Relaxed surfaces of YMnGe (P4/nmm)

Miller indices refer to the conventional cell with roughly a = 4.0 Å, c = 7.2 Å. A slab's termination, or an adsorbate's site, needn't be the most stable one. Unless it was free, the lattice is the bulk crystal's, which may come from another functional.

A (001) slab (4 Ge, 4 Mn and 4 Y atoms), relaxed in r2SCAN:
12
Lattice="4.075 0 0 0 4.075 0 0 0 27.5739" pbc="T T F"
Y 1.019 1.019 7.821
Ge 3.056 3.056 8.52
Mn 3.056 1.019 10.173
Mn 1.019 3.056 10.173
Ge 1.019 1.019 11.814
Y 3.056 3.056 12.657
Y 1.019 1.019 14.917
Ge 3.056 3.056 15.76
Mn 3.056 1.019 17.401
Mn 1.019 3.056 17.401
Ge 1.019 1.019 19.054
Y 3.056 3.056 19.753

A (001) slab with H added as an adsorbate (16 Ge, 1 H, 16 Mn and 16 Y atoms, net moment 0.3 μB), relaxed in r2SCAN with the first 24 atoms held:
49
Lattice="8.1499 0 0 0 8.1499 0 0 0 27.5739" pbc="T T F"
Y 1.019 1.019 6.571
Y 5.094 1.019 6.571
Y 1.019 5.094 6.571
Y 5.094 5.094 6.571
Ge 3.056 3.056 7.27
Ge 7.131 3.056 7.27
Ge 3.056 7.131 7.27
Ge 7.131 7.131 7.27
Mn 3.056 1.019 8.923
Mn 7.131 1.019 8.923
Mn 1.019 3.056 8.923
Mn 5.094 3.056 8.923
Mn 3.056 5.094 8.923
Mn 7.131 5.094 8.923
Mn 1.019 7.131 8.923
Mn 5.094 7.131 8.923
Ge 1.019 1.019 10.564
Ge 5.094 1.019 10.564
Ge 1.019 5.094 10.564
Ge 5.094 5.094 10.564
Y 3.056 3.056 11.407
Y 7.131 3.056 11.407
Y 3.056 7.131 11.407
Y 7.131 7.131 11.407
Y 1.019 1.012 13.668
Y 5.094 1.015 13.655
Y 1.019 5.1 13.668
Y 5.094 5.098 13.655
Ge 3.071 3.056 14.502
Ge 7.116 3.056 14.502
Ge 3.066 7.131 14.502
Ge 7.121 7.131 14.502
Mn 3.09 1.002 16.149
Mn 7.097 1.002 16.149
Mn 1.019 3.056 16.074
Mn 3.091 5.111 16.148
Mn 7.097 5.111 16.148
Mn 1.019 7.132 16.139
Mn 5.094 3.056 16.174
Mn 5.094 7.132 16.213
Ge 1.019 1.093 17.692
Ge 1.019 5.02 17.689
Ge 5.094 0.991 17.872
Ge 5.094 5.122 17.871
Y 3.042 3.057 18.483
Y 7.146 3.057 18.483
Y 2.839 7.13 18.64
Y 7.349 7.13 18.64
H 1.019 7.124 19.883

A (001) slab with N added as an adsorbate (16 Ge, 16 Mn, 1 N and 16 Y atoms), relaxed in r2SCAN with the first 24 atoms held:
49
Lattice="8.1499 0 0 0 8.1499 0 0 0 27.5739" pbc="T T F"
Y 1.019 1.019 6.571
Y 5.094 1.019 6.571
Y 1.019 5.094 6.571
Y 5.094 5.094 6.571
Ge 3.056 3.056 7.27
Ge 7.131 3.056 7.27
Ge 3.056 7.131 7.27
Ge 7.131 7.131 7.27
Mn 3.056 1.019 8.923
Mn 7.131 1.019 8.923
Mn 1.019 3.056 8.923
Mn 5.094 3.056 8.923
Mn 3.056 5.094 8.923
Mn 7.131 5.094 8.923
Mn 1.019 7.131 8.923
Mn 5.094 7.131 8.923
Ge 1.019 1.019 10.564
Ge 5.094 1.019 10.564
Ge 1.019 5.094 10.564
Ge 5.094 5.094 10.564
Y 3.056 3.056 11.407
Y 7.131 3.056 11.407
Y 3.056 7.131 11.407
Y 7.131 7.131 11.407
Y 5.093 1.019 13.636
Y 1.019 5.094 13.635
Y 1.018 1.019 13.7
Y 5.093 5.094 13.666
Ge 3.082 3.082 14.504
Ge 7.105 3.082 14.504
Ge 3.082 7.105 14.504
Ge 7.105 7.105 14.504
Mn 3.233 1.019 16.059
Mn 6.953 1.019 16.059
Mn 1.019 3.234 16.059
Mn 1.019 6.953 16.059
Mn 5.092 3.081 16.261
Mn 3.08 5.094 16.26
Mn 7.106 5.094 16.261
Mn 5.092 7.106 16.261
Ge 1.019 1.019 17.14
Ge 5.093 1.019 17.89
Ge 1.019 5.094 17.891
Ge 5.092 5.094 17.954
Y 2.787 2.786 18.579
Y 7.402 2.785 18.578
Y 2.787 7.402 18.579
Y 7.402 7.402 18.578
N 1.017 1.019 19.122

A (001) slab (16 Ge, 16 Mn and 16 Y atoms), relaxed in r2SCAN with the first 24 atoms held:
48
Lattice="8.1499 0 0 0 8.1499 0 0 0 27.5739" pbc="T T F"
Y 1.019 1.019 6.571
Y 5.094 1.019 6.571
Y 1.019 5.094 6.571
Y 5.094 5.094 6.571
Ge 3.056 3.056 7.27
Ge 7.131 3.056 7.27
Ge 3.056 7.131 7.27
Ge 7.131 7.131 7.27
Mn 3.056 1.019 8.923
Mn 7.131 1.019 8.923
Mn 1.019 3.056 8.923
Mn 5.094 3.056 8.923
Mn 3.056 5.094 8.923
Mn 7.131 5.094 8.923
Mn 1.019 7.131 8.923
Mn 5.094 7.131 8.923
Ge 1.019 1.019 10.564
Ge 5.094 1.019 10.564
Ge 1.019 5.094 10.564
Ge 5.094 5.094 10.564
Y 3.056 3.056 11.407
Y 7.131 3.056 11.407
Y 3.056 7.131 11.407
Y 7.131 7.131 11.407
Y 1.018 1.019 13.666
Y 5.093 1.019 13.665
Y 1.019 5.094 13.665
Y 5.093 5.094 13.667
Ge 3.055 3.055 14.507
Ge 7.132 3.055 14.506
Ge 3.055 7.132 14.507
Ge 7.132 7.132 14.506
Mn 3.056 1.019 16.149
Mn 7.13 1.019 16.15
Mn 1.019 3.057 16.15
Mn 5.092 3.056 16.149
Mn 3.055 5.094 16.148
Mn 7.13 5.094 16.149
Mn 1.019 7.131 16.15
Mn 5.092 7.131 16.149
Ge 1.019 1.019 17.799
Ge 5.093 1.019 17.794
Ge 1.019 5.094 17.795
Ge 5.092 5.094 17.798
Y 3.058 3.057 18.5
Y 7.131 3.056 18.499
Y 3.058 7.131 18.5
Y 7.131 7.131 18.499
